Relaxed structures from a DFT study of In on Si's site next to Sn on Si's site in Si (Fd-3m)

They can include metastable forms, forms that only their symmetry keeps from distorting, and reference structures, such as a clean host or a free molecule. Many lattices were held, and may come from another functional. Learned potentials proposed many of the starting structures, and made any amorphous part.

A supercell with the defect (1 In, 214 Si and 1 Sn atoms, net moment 1 μB), relaxed in HSE06:
216
Lattice="16.3327 0 0 0 0 16.3327 0 -16.3327 0" pbc="T T T"
Si 11.571 -15.653 0.677
Si 0.683 -15.649 0.684
Si 6.136 -15.647 0.686
Si 3.409 -12.922 0.684
Si 8.849 -12.929 0.678
Si 14.291 -12.932 0.677
Si 0.683 -10.205 0.683
Si 6.126 -10.206 0.683
Si 11.568 -10.21 0.678
Si 3.404 -7.483 0.687
Si 8.845 -7.487 0.682
Si 14.286 -7.498 0.685
Si 0.681 -4.767 0.685
Si 6.122 -4.765 0.687
Si 11.562 -4.77 0.684
Si 3.406 -2.041 0.684
Si 8.843 -2.044 0.684
Si 14.289 -2.044 0.684
Si 4.77 -14.286 2.04
Si 10.21 -14.29 2.037
Si 15.651 -14.288 2.04
Si 2.047 -11.554 2.035
Si 7.487 -11.568 2.041
Si 12.928 -11.571 2.037
Si 15.65 -8.853 2.035
Si 4.765 -8.843 2.045
Si 10.207 -8.849 2.041
Si 2.042 -6.122 2.047
Si 7.482 -6.126 2.045
Si 12.926 -6.131 2.039
Si 4.762 -3.403 2.047
Si 10.193 -3.408 2.034
Si 15.651 -3.405 2.042
Si 2.044 -0.68 2.042
Si 7.494 -0.677 2.034
Si 12.927 -0.68 2.039
Si 14.29 -15.652 3.4
Si 3.407 -15.646 3.395
Si 8.841 -15.646 3.391
Si 0.681 -12.905 3.379
Si 6.125 -12.925 3.403
Si 11.567 -12.929 3.396
Si 3.404 -10.201 3.406
Si 8.845 -10.206 3.402
Si 14.286 -10.203 3.392
Si 0.681 -7.501 3.387
Si 6.121 -7.482 3.407
Si 11.564 -7.486 3.402
Si 3.396 -4.756 3.414
Si 8.84 -4.765 3.406
Si 14.284 -4.768 3.396
Si 0.679 -2.04 3.4
Si 6.143 -2.042 3.384
Si 11.543 -2.041 3.377
Si 2.043 -14.255 4.727
Si 15.654 -11.55 4.744
Si 15.647 -6.151 4.736
Si 12.892 -3.404 4.725
Si 4.795 -0.675 4.731
Si 10.188 -0.681 4.744
Si 7.488 -14.286 4.758
Si 12.928 -14.289 4.757
Si 4.765 -11.562 4.763
Si 10.208 -11.569 4.759
Si 2.042 -8.84 4.767
Si 7.482 -8.844 4.763
Si 12.925 -8.848 4.759
Si 4.757 -6.119 4.77
Si 10.202 -6.126 4.763
Si 2.032 -3.391 4.777
Si 7.48 -3.402 4.766
Si 15.652 -0.68 4.759
Si 0.69 -15.606 6.07
Si 6.131 -15.646 6.12
Si 11.538 -15.648 6.095
Si 3.407 -12.924 6.121
Si 8.844 -12.923 6.119
Si 14.289 -12.902 6.096
Si 0.681 -10.204 6.123
Si 6.122 -10.201 6.124
Si 11.563 -10.206 6.12
Si 3.394 -7.473 6.133
Si 8.841 -7.484 6.124
Si 14.285 -7.49 6.121
Si 0.655 -4.791 6.095
Si 6.114 -4.757 6.132
Si 11.563 -4.767 6.121
Si 3.438 -2.017 6.088
Si 8.844 -2.041 6.123
Si 14.241 -2.048 6.069
Si 15.662 -14.248 7.437
Si 15.492 -3.513 7.374
Si 12.883 -0.687 7.437
Si 2.161 -0.524 7.366
Si 4.801 -14.255 7.484
Si 10.199 -14.287 7.479
Si 2.045 -11.565 7.483
Si 7.493 -11.554 7.48
Si 12.928 -11.561 7.48
Si 10.195 -8.854 7.481
Si 4.76 -8.84 7.486
Si 15.65 -8.846 7.483
Si 12.894 -6.16 7.486
Si 2.029 -6.109 7.497
Si 7.481 -6.122 7.486
Si 4.75 -3.391 7.496
Si 10.203 -3.406 7.483
Si 7.485 -0.679 7.483
Si 14.183 -15.545 8.707
In 0.841 -2.195 8.686
Si 3.457 -15.605 8.837
Si 8.844 -15.65 8.845
Si 0.682 -12.922 8.845
Si 6.149 -12.906 8.846
Si 11.545 -12.906 8.838
Si 3.405 -10.204 8.847
Si 8.844 -10.205 8.844
Si 14.289 -10.206 8.846
Si 0.679 -7.488 8.849
Si 6.139 -7.5 8.847
Si 11.545 -7.51 8.847
Si 8.843 -4.766 8.847
Si 14.243 -4.815 8.841
Si 6.128 -2.04 8.849
Si 11.561 -2.043 8.846
Si 3.43 -4.79 8.872
Si 7.487 -14.288 10.208
Si 12.898 -14.26 10.197
Si 2.09 -14.247 10.199
Si 10.197 -11.557 10.209
Si 15.655 -11.563 10.206
Si 4.783 -11.55 10.206
Si 7.492 -8.853 10.21
Si 2.044 -8.847 10.209
Si 12.927 -8.849 10.208
Si 4.79 -6.15 10.213
Si 10.188 -6.145 10.207
Si 15.651 -6.128 10.208
Si 7.486 -3.405 10.21
Si 12.883 -3.45 10.203
Si 4.768 -0.68 10.208
Si 10.201 -0.684 10.206
Sn 15.551 -0.589 10.309
Si 2.153 -3.511 10.369
Si 6.127 -15.652 11.57
Si 11.573 -15.663 11.561
Si 3.432 -12.901 11.572
Si 8.851 -12.933 11.569
Si 14.301 -12.935 11.559
Si 0.683 -10.206 11.571
Si 6.135 -10.203 11.573
Si 11.572 -10.212 11.569
Si 3.407 -7.492 11.576
Si 8.841 -7.498 11.575
Si 14.29 -7.489 11.57
Si 0.686 -4.815 11.618
Si 6.131 -4.768 11.576
Si 11.538 -4.793 11.573
Si 3.458 -2.048 11.62
Si 8.844 -2.044 11.572
Si 0.821 -15.545 11.678
Si 14.174 -2.182 11.686
Si 4.77 -14.289 12.932
Si 10.214 -14.295 12.928
Si 2.047 -11.562 12.933
Si 7.491 -11.571 12.931
Si 12.935 -11.577 12.925
Si 10.21 -8.852 12.931
Si 4.769 -8.849 12.935
Si 15.652 -8.85 12.933
Si 7.488 -6.13 12.935
Si 12.927 -6.131 12.932
Si 10.199 -3.409 12.935
Si 7.488 -0.68 12.934
Si 15.663 -14.26 12.963
Si 2.042 -6.16 12.966
Si 15.657 -3.45 12.978
Si 4.802 -3.404 12.968
Si 2.091 -0.687 12.978
Si 12.891 -0.691 12.97
Si 8.851 -15.653 14.29
Si 14.3 -15.661 14.288
Si 3.433 -15.647 14.322
Si 0.689 -12.906 14.316
Si 6.13 -12.93 14.292
Si 11.574 -12.934 14.287
Si 3.407 -10.206 14.296
Si 8.85 -10.21 14.292
Si 14.291 -10.212 14.289
Si 0.68 -7.509 14.315
Si 6.125 -7.486 14.296
Si 11.568 -7.492 14.292
Si 3.406 -4.767 14.297
Si 8.844 -4.769 14.297
Si 14.286 -4.793 14.322
Si 11.54 -2.051 14.32
Si 0.682 -2.042 14.3
Si 6.15 -2.041 14.317
Si 12.933 -14.295 15.646
Si 10.211 -11.572 15.65
Si 12.929 -8.853 15.649
Si 2.048 -14.287 15.661
Si 7.491 -14.29 15.651
Si 4.769 -11.568 15.652
Si 15.651 -11.557 15.664
Si 2.047 -8.854 15.666
Si 7.487 -8.848 15.654
Si 4.765 -6.126 15.659
Si 10.207 -6.13 15.652
Si 15.653 -6.145 15.672
Si 2.045 -3.406 15.658
Si 7.494 -3.409 15.667
Si 12.925 -3.409 15.662
Si 4.784 -0.682 15.673
Si 10.194 -0.679 15.666
Si 15.655 -0.683 15.66
